Relaxed structures: amorphous Zr77Al23 oxynitride with 19% N

A learned potential made each cell by melting and quenching, and DFT then relaxed it at 0 K.

A cell of the glass, with its volume free (Al8N12O50Zr28), relaxed in r2SCAN+rVV10:
98
Lattice="10.5788 0 0 0 10.5788 0 0 0 10.5788" pbc="T T T"
O 0.601 8.127 0.047
O 3.255 8.489 0.035
O 5.455 6.286 0.096
O 8.101 0.306 0.333
O 2.829 5.498 0.28
Zr 6.762 2.332 0.437
Zr 10.18 0.907 0.609
O 1.516 10.439 0.697
O 4.96 0.975 0.779
Zr 1.335 4.235 0.794
O 10.086 5.439 0.94
Al 6.584 7.248 1.105
O 8.132 3.902 1.228
N 8.345 7.798 1.231
Zr 3.072 1.235 1.32
N 5.814 8.938 1.349
O 3.089 3.371 1.638
O 5.648 3.618 1.563
Zr 1.977 8.512 1.65
Zr 4.439 5.229 1.804
O 10.185 2.522 1.938
Zr 7.46 10.139 2.064
N 9.734 10.347 2.344
O 7.111 1.502 2.415
O 6.045 6.462 2.637
N 3.261 7.044 2.653
O 3.164 9.813 2.704
Zr 9.384 4.379 2.793
N 1.138 4.747 2.909
O 1.766 1.526 3.048
O 0.665 7.823 3.15
Zr 9.2 7.967 3.093
Zr 4.853 8.329 3.197
O 4.168 1.673 3.283
Zr 5.859 2.77 3.518
Zr 10.391 1.2 3.641
Zr 2.672 3.355 3.73
O 8.638 6.157 3.807
N 7.683 9.097 3.886
N 4.589 4.426 3.977
O 7.616 3.894 4.087
Zr 1.855 6.43 4.089
Zr 3.134 0.36 4.634
O 10.129 3.283 4.621
O 5.035 9.839 4.552
Zr 6.651 5.816 4.804
O 0.976 0.116 5.021
O 5.243 7.225 4.961
O 6.448 1.665 5.104
O 9.027 0.992 5.201
O 2.334 4.77 5.331
Zr 7.176 10.4 5.407
O 2.852 2.263 5.473
O 2.656 7.684 5.617
Zr 8.238 2.918 5.888
N 0.278 6.338 6.092
Zr 0.553 4.205 6.307
Zr 4.478 8.485 6.524
N 6.258 4.006 6.562
Zr 3.948 4.054 6.57
N 3.506 10.229 6.552
N 7.409 6.697 6.68
Zr 10.575 0.33 6.756
Al 1.365 7.603 6.84
O 6.374 9.24 6.784
O 9.078 4.538 6.856
Al 9.214 6.306 6.924
O 8.717 9.848 7.036
O 10.312 2.371 7.237
O 0.815 9.189 7.349
O 7.55 1.655 7.358
Al 7.732 8.349 7.621
O 4.352 2.325 7.699
O 1.992 3.778 7.7
Al 3.327 0.912 7.791
N 4.448 5.624 7.814
Al 6.066 2.379 8.034
O 1.591 1.036 8.078
Zr 6.498 5.305 8.151
O 9.31 7.517 8.265
O 2.109 7.468 8.436
O 4.79 8.291 8.571
Al 0.989 2.657 8.72
Zr 8.168 0.336 8.85
O 6.179 0.952 9.237
O 7.255 9.06 9.221
O 10.201 0.012 9.266
O 6.338 3.548 9.339
Zr 1.649 9.484 9.272
O 3.461 0.076 9.368
Zr 3.707 6.697 9.418
O 8.228 5.507 9.504
O 0.128 4.045 9.57
O 8.723 2.324 9.905
Zr 5.23 9.74 10.024
Al 9.035 4.098 10.239
Zr 9.483 7.053 10.285
O 1.523 2.252 10.493

A cell of the glass, with its volume free (Al8N12O50Zr28), relaxed in r2SCAN+rVV10:
98
Lattice="10.7855 0 0 0 10.7855 0 0 0 10.7855" pbc="T T T"
Zr 1.145 5.563 0.494
O 3.139 6.752 0.509
O 10.141 1.511 0.63
O 2.707 4.122 0.768
N 4.398 9.703 0.918
O 7.428 10.135 0.881
Zr 7.578 6.555 1.041
Zr 6.264 3.36 1.057
N 0.503 7.535 1.182
Zr 9.49 3.501 1.292
O 5.947 7.577 1.338
Zr 3.555 0.681 1.564
O 7.75 1.847 1.57
Zr 2.529 8.323 1.591
O 7.885 4.654 1.782
N 4.915 2.132 2.111
O 1.86 10.238 2.124
O 10.776 5.115 2.238
Al 7.939 0.221 2.33
Zr 0.383 1.044 2.391
O 8.6 7.482 2.424
O 2.178 2.094 2.508
Zr 3.405 3.706 2.634
O 5.292 4.602 2.642
Zr 5.497 8.989 2.822
O 9.555 10.512 2.837
N 10.233 2.682 3.118
Zr 10.385 7.087 3.066
N 3.79 7.978 3.275
N 4.085 10.761 3.645
O 2.247 5.043 3.737
O 1.438 7.928 3.662
N 6.838 10.688 3.677
Zr 5.476 1.336 4.136
Zr 0.333 3.987 4.298
Zr 2.467 9.743 4.311
Al 5.735 4.364 4.359
O 6.599 8.238 4.437
Al 10 10.153 4.512
N 0.809 0.243 4.6
O 7.07 3.246 4.691
O 10.11 5.704 4.686
O 4.366 3.22 4.765
Zr 2.961 6.701 4.815
O 9.881 8.439 4.838
O 5.352 5.868 5.128
O 1.764 2.838 5.451
Al 6.416 7.067 5.722
Zr 7.093 9.892 5.692
O 8.974 0.154 5.759
O 3.29 8.715 5.849
Al 0.687 1.513 5.955
O 10.103 2.751 6.005
N 6.136 0.828 6.179
Al 3.261 3.376 6.194
O 1.432 7.008 6.224
Zr 7.997 2.479 6.329
Zr 10.116 6.964 6.337
O 3.153 5.12 6.357
O 8.012 6.937 6.505
O 5.818 8.35 6.828
O 6.24 3.054 7.355
Al 4.187 8.752 7.359
O 10.698 5.427 7.538
N 0.782 0.633 7.588
O 3.598 2.337 7.641
O 8.454 4.053 7.665
O 7.763 9.686 7.661
Zr 9.705 10.45 7.821
Zr 2.07 5.917 7.926
O 9.975 8.311 7.961
Zr 5.357 1.334 8.084
O 4.006 10.372 8.08
O 8.809 1.489 8.332
O 1.633 3.833 8.428
O 6.287 6.162 8.39
O 3.508 7.54 8.404
Zr 7.547 7.811 8.399
Zr 10.349 3.697 8.495
Zr 2.209 0.079 8.936
Zr 6.757 4.246 8.899
O 3.684 5.2 9.169
O 0.958 6.671 9.538
O 6.383 0.419 9.64
O 5.974 8.438 9.595
Zr 3.286 3.293 9.679
O 9.537 10.14 9.826
N 5.287 2.914 9.865
Zr 4.723 6.762 10.014
O 1.495 9.405 10.006
O 8.585 7.263 10.144
Zr 10.597 8.245 10.136
O 7.964 3.162 10.304
Zr 8.332 0.996 10.35
O 2.718 1.349 10.409
N 10.512 4.3 10.433
Al 5.951 9.817 10.69
O 6.118 5.289 10.754

A cell of the glass, with its volume free (Al9N11O51Zr27), relaxed in r2SCAN+rVV10:
98
Lattice="10.5245 0 0 0 10.5245 0 0 0 10.5245" pbc="T T T"
O 1.335 3.778 0.116
O 5.218 2.551 0.308
O 2.96 7.508 0.332
Al 6.708 3.552 0.383
O 0.042 0.968 0.626
O 4.749 10.14 0.711
Zr 9.343 6.409 0.837
O 1.923 9.873 0.792
Zr 4.174 5.979 0.869
Al 4.298 1.328 1.113
O 2.595 1.903 1.203
O 10.116 8.296 1.47
Zr 8.964 10.209 1.5
O 6.985 9.285 1.694
Zr 3.538 8.944 1.85
Al 1.404 0.714 2.003
Zr 1.551 3.88 2.139
O 10.3 4.972 2.127
O 6.796 3.652 2.173
O 3.564 4.607 2.275
O 7.989 6.462 2.489
N 4.774 7.247 2.481
O 8.405 1.165 2.651
O 4.97 1.562 2.818
O 2.038 7.757 2.843
O 2.831 10.505 2.936
Al 0.453 8.478 3.016
O 0.173 10.238 2.979
N 0.937 2.283 3.075
Zr 8.479 4.481 3.14
Zr 6.717 7.86 3.263
Zr 5.253 3.673 3.663
O 8.214 9.409 3.69
Zr 6.723 0.547 3.789
Zr 3.335 6.783 4.209
N 5.203 9.579 4.242
Zr 10.265 1.407 4.324
O 8.85 2.923 4.414
O 6.864 4.863 4.388
O 10.233 7.875 4.447
Zr 3.628 0.724 4.603
O 1.918 5.28 4.601
O 3.531 2.789 4.766
O 9.588 5.331 4.777
O 6.109 2.268 4.926
N 4.537 5.307 4.986
O 1.732 0.506 5.213
N 7.068 7.602 5.373
O 2.265 7.91 5.523
Zr 8.791 8.97 5.607
Zr 0.526 6.399 5.743
N 7.212 0.116 5.823
Al 9.401 3.967 5.856
O 0.134 2.707 6.053
Zr 3.154 4.209 6.141
O 10.065 0.034 6.167
Zr 6.303 5.725 6.175
Zr 5.764 9.121 6.285
O 3.745 10.221 6.523
O 7.808 3.729 6.663
Zr 1.536 9.546 6.67
Zr 6.823 1.904 6.838
O 4.935 7.296 6.917
O 10.41 8.021 6.887
O 2.175 5.863 7.227
Al 10.406 1.574 7.352
O 4.884 4.583 7.415
N 10.006 5.235 7.403
O 4.912 1.863 7.47
O 7.996 8.9 7.656
O 8.694 1.347 7.93
O 2.559 3.331 8.001
Al 4.131 0.369 8.145
O 1.179 0.675 8.117
O 7.408 5.882 8.086
Zr 3.624 7.042 8.405
Zr 9.19 7.191 8.378
N 2.456 8.687 8.407
O 5.539 9.862 8.428
Al 8.716 10.223 8.634
O 10.49 2.932 8.736
Zr 8.586 3.875 8.669
Zr 1.155 4.82 8.801
O 6.765 2.988 8.984
Zr 4.475 3.33 8.996
O 10.073 9.242 9.157
O 3.46 1.305 9.467
O 3.252 5.275 9.584
Al 6.817 6.136 9.752
N 0.24 6.564 9.753
O 5.327 7.277 9.779
Zr 1.442 1.783 9.884
Zr 1.194 8.501 10.04
N 7.96 7.518 10.185
Zr 6.371 9.107 10.238
O 7.903 10.483 10.166
O 5.658 4.935 10.418
N 8.237 4.704 10.496

A cell of the glass, with its volume free (Al8N12O50Zr28), relaxed in r2SCAN+rVV10:
98
Lattice="10.5645 0 0 0 10.5645 0 0 0 10.5645" pbc="T T T"
O 9.586 4.949 0.05
Al 2.169 9.828 0.107
O 0.603 0.13 0.178
O 3.142 0.768 0.512
Zr 3.402 5.37 0.515
O 0.826 8.229 0.538
O 7.405 9.595 0.454
Zr 7.391 1.081 0.645
Zr 6.398 7.678 0.589
Zr 9.516 9.274 0.625
O 3.32 3.331 0.849
Zr 9.568 3.199 1.049
Al 9.002 6.194 1.231
O 5.467 1.307 1.254
O 3.119 9.003 1.337
Al 6.439 4.373 1.422
O 7.243 5.968 1.516
O 9.015 0.239 1.941
Zr 2.123 2.124 1.881
N 7.701 3.087 1.89
O 4.875 4.973 2.043
O 2.285 6.169 2.202
O 9.346 7.77 2.199
Zr 4.407 10.408 2.158
O 5.521 8.485 2.267
O 0.144 2.265 2.507
O 9.731 4.967 2.536
Zr 1.625 8.161 2.544
O 0.913 10.153 2.991
N 3.314 1.182 3.29
O 2.364 3.754 3.252
Al 10.047 0.699 3.448
Zr 0.926 5.157 3.662
Zr 8.209 3.661 3.942
Zr 4.143 4.695 3.86
O 5.729 0.112 4.039
N 3.051 8.859 3.986
O 6.043 3.641 4.147
O 8.589 1.662 4.209
N 0.612 7.163 4.221
Al 2.144 0.087 4.348
Zr 9.039 7.772 4.333
Zr 5.177 8.231 4.366
O 5.299 6.242 4.562
O 8.226 5.865 4.716
O 9.404 9.845 4.731
O 7.142 8.614 4.752
O 0.721 1.132 4.98
Zr 4.75 1.692 5.046
O 10.298 4.067 5.031
O 2.612 5.608 5.116
Zr 7.517 0.107 5.219
Zr 2.212 7.666 5.609
O 4.163 3.598 5.731
O 3.25 0.599 5.769
O 7.91 3.684 6.024
Zr 6.293 5.073 6.17
O 4.189 8.121 6.156
O 6.3 1.343 6.33
Zr 0.116 2.498 6.388
O 9.456 7.759 6.39
O 1.364 9.319 6.472
Zr 9.273 5.412 6.592
O 8.99 1.178 6.801
Zr 10.02 9.897 6.978
Zr 3.13 4.768 7.113
O 7.684 9.63 7.23
N 1.397 3.727 7.391
N 4.889 5.921 7.445
N 7.599 6.036 7.471
O 2.348 6.779 7.56
Zr 2.813 0.048 7.682
O 4.721 9.851 7.789
O 6.167 3.734 7.882
O 9.462 3.65 7.91
O 0.704 0.924 7.966
Zr 7.655 2.384 8.002
O 10.255 6.228 8.249
Zr 8.265 7.75 8.317
Zr 4.348 7.789 8.26
Al 6.329 10.138 8.348
O 3.435 1.691 8.474
N 9.946 9.035 8.867
Al 5.425 4.986 9.001
O 6.339 8.406 9.037
O 3.742 4.252 9.139
Zr 0.483 4.448 9.103
Zr 1.031 7.63 9.088
N 2.605 9.008 9.073
N 6.378 1.156 9.257
Al 0.089 1.346 9.603
N 8.915 1.884 9.964
Zr 4.52 2.248 9.998
O 1.678 5.849 10.037
N 4.886 6.555 10.164
O 0.828 2.816 10.374
O 5.946 3.896 10.382
O 8.476 7.371 10.414

A cell of the glass, with its volume free (Al8N12O50Zr28), relaxed in r2SCAN+rVV10:
98
Lattice="10.6365 0 0 0 10.6365 0 0 0 10.6365" pbc="T T T"
O 1.84 3.715 0.26
Al 5.383 4.96 0.255
N 10.207 1.523 0.475
O 1.738 7 0.627
Zr 5.034 10.326 0.585
O 7.561 1.63 0.679
Zr 3.433 2.515 0.709
O 4.264 6.27 0.704
O 9.836 6.638 0.823
O 8.903 9.078 0.928
Al 1.074 0.509 0.958
Zr 0.821 5.248 1.15
N 0.977 9.393 1.197
O 5.408 3.405 1.282
O 6.631 5.966 1.269
O 6.405 8.918 1.337
O 3.765 8.854 1.444
O 8.325 4.246 1.656
Zr 8.988 2.359 2.06
O 4.729 1.1 2.182
O 2.175 1.196 2.213
Zr 5.239 7.38 2.159
Zr 1.884 8.155 2.521
O 0.01 3.899 2.586
O 2.978 3.648 2.737
Zr 8.649 8.428 2.911
Al 5.571 2.688 3.001
O 1.276 6.139 3.105
O 7.266 2.075 3.253
Zr 7.461 5.273 3.284
O 9.197 6.561 3.438
Zr 1.228 2.501 3.484
N 3.764 6.973 3.519
O 6.847 7.293 3.5
O 10.515 8.861 3.613
N 9.971 1.344 3.753
Zr 3.766 0.44 3.9
N 5.553 4.456 3.928
O 2.432 9.359 4.145
Zr 3.377 5.058 4.205
O 7.811 9.726 4.239
Zr 10.473 5.329 4.445
O 5.108 9.639 4.462
O 4.865 2.002 4.587
O 8.747 4.357 4.608
Zr 0.385 10.369 4.897
Zr 7.984 1.099 4.973
N 1.984 1.177 4.955
O 1.475 3.917 4.984
Zr 3.941 8.127 5.285
Al 5.595 3.594 5.61
Al 6.756 9.076 5.58
O 7.099 2.637 5.992
O 3.047 6.383 6.029
O 9.385 0.247 6.215
O 3.862 3.831 6.181
O 5.715 7.76 6.2
O 0.292 6.095 6.254
Zr 2.329 2.446 6.541
O 0.308 9.016 6.51
O 6.622 10.633 6.454
O 8.048 8.326 6.773
O 3.003 9.025 6.882
N 6.057 4.867 7.055
Zr 1.599 7.566 7.251
Al 9.387 9.378 7.254
O 3.83 1.185 7.419
Zr 6.845 6.718 7.712
O 1.166 1.219 7.757
Zr 7.567 3.567 7.785
O 1.486 3.794 7.92
Zr 3.959 5.099 7.962
Zr 10.559 5.304 8.136
Zr 5.635 0.458 8.206
N 8.535 5.357 8.23
Zr 2.516 10.567 8.542
O 9.461 2.497 8.57
O 10.534 7.207 8.626
N 6.946 1.869 8.732
N 2.418 6.285 8.673
O 5.058 6.705 8.814
O 9.516 9.781 8.998
O 1.719 8.815 9.17
O 4.284 9.539 9.386
Zr 0.719 2.54 9.502
Zr 8.64 0.941 9.684
O 4.233 4.097 9.712
O 7.599 7.284 9.698
O 6.846 10.096 9.691
O 6.807 4.197 9.923
Zr 3.37 7.54 9.929
O 10.299 4.544 10.124
N 2.17 1.116 10.215
N 4.841 1.398 10.182
Al 6.277 2.51 10.427
Zr 10.616 8.346 10.43
Zr 8.371 5.491 10.502
Al 7.491 8.756 10.582

A cell of the glass, with its volume free (Al8N12O50Zr28), relaxed in r2SCAN+rVV10:
98
Lattice="10.6048 0 0 0 10.6048 0 0 0 10.6048" pbc="T T T"
Zr 2.678 6.828 0.145
Zr 6.502 7.084 0.128
Al 9.973 8.443 0.085
Zr 4.122 10.123 0.17
N 6.175 9.294 0.305
Al 0.745 10.603 0.494
Zr 5.41 2.95 0.603
O 9.278 10.063 0.551
O 9.108 3.773 0.77
O 8.641 7.374 0.828
O 2.444 0.671 0.894
O 0.639 7.355 1.022
Zr 10.073 5.612 1.057
O 3.502 3.463 1.228
N 3.213 8.539 1.185
Al 10.129 2.402 1.257
O 5.091 1.077 1.421
O 1.146 2.586 2.04
O 3.07 5.996 2.09
Al 6.181 9.163 2.165
N 0.673 9.889 2.249
O 6.288 7.29 2.252
N 8.894 1.805 2.489
O 6.114 3.272 2.454
O 8.479 5.684 2.598
Al 8.196 7.453 2.609
O 7.807 9.216 2.721
N 0.369 5.122 2.821
Zr 1.812 8.184 2.791
Zr 2.178 4.245 2.918
Zr 8.084 3.719 2.955
Zr 9.408 10.524 3.031
Zr 1.965 0.842 3.058
Zr 5.444 1.586 3.543
Zr 4.873 5.872 3.458
O 5.382 10.069 3.451
O 9.494 7.774 3.819
O 3.526 1.982 3.946
O 2.703 9.719 3.959
O 0.344 1.082 4.149
O 6.47 4.87 4.321
N 4.292 7.475 4.417
O 1.39 6.979 4.544
N 3.511 4.819 4.556
Al 4.287 9.252 4.555
Zr 10.104 5.869 4.691
N 9.071 3.898 4.778
Al 10.336 2.538 4.973
O 1.276 3.418 5.038
O 8.818 10.192 4.954
N 6.774 1.916 5.09
Al 8.752 8.447 5.395
O 8.297 6.64 5.684
Zr 7.211 3.879 5.898
Zr 2.95 6.739 5.856
Zr 3.032 3.46 6.098
O 4.661 9.75 6.18
O 9.691 1.684 6.367
Zr 7.924 0.618 6.519
O 10.041 8.257 6.587
O 7.426 8.995 6.555
O 3.888 1.636 6.735
O 10.468 5.686 6.822
O 2.435 8.501 6.806
O 5.15 3.916 6.855
O 4.807 6.898 7.12
O 2.646 5.15 7.172
Zr 3.215 10.482 7.509
O 1.245 0.006 7.636
O 7.341 2.55 7.602
Zr 5.756 8.686 7.603
Zr 8.815 6.718 7.731
O 7.373 5.041 7.762
Zr 0.766 8.581 8.025
Zr 5.382 2.127 8.106
O 6.292 0.143 8.155
Zr 0.06 1.623 8.223
N 1.78 2.907 8.322
O 9.811 3.45 8.338
O 8.911 0.351 8.425
Zr 0.852 4.84 8.448
Zr 5.36 5.415 8.357
O 6.852 7.298 8.75
O 4.093 9.225 8.87
O 1.596 6.859 8.965
O 9.508 8.139 9.015
O 4.688 3.648 9.335
O 3.822 1.142 9.355
Zr 8.15 3.781 9.357
O 9.495 5.595 9.438
Zr 7.644 0.163 9.991
O 4.58 6.486 10.043
O 0.9 9.312 9.966
N 6.993 2.081 10.128
N 0.256 1.634 10.362
Zr 2.224 2.616 10.38
O 6.696 5.001 10.415
O 1.321 4.676 10.554
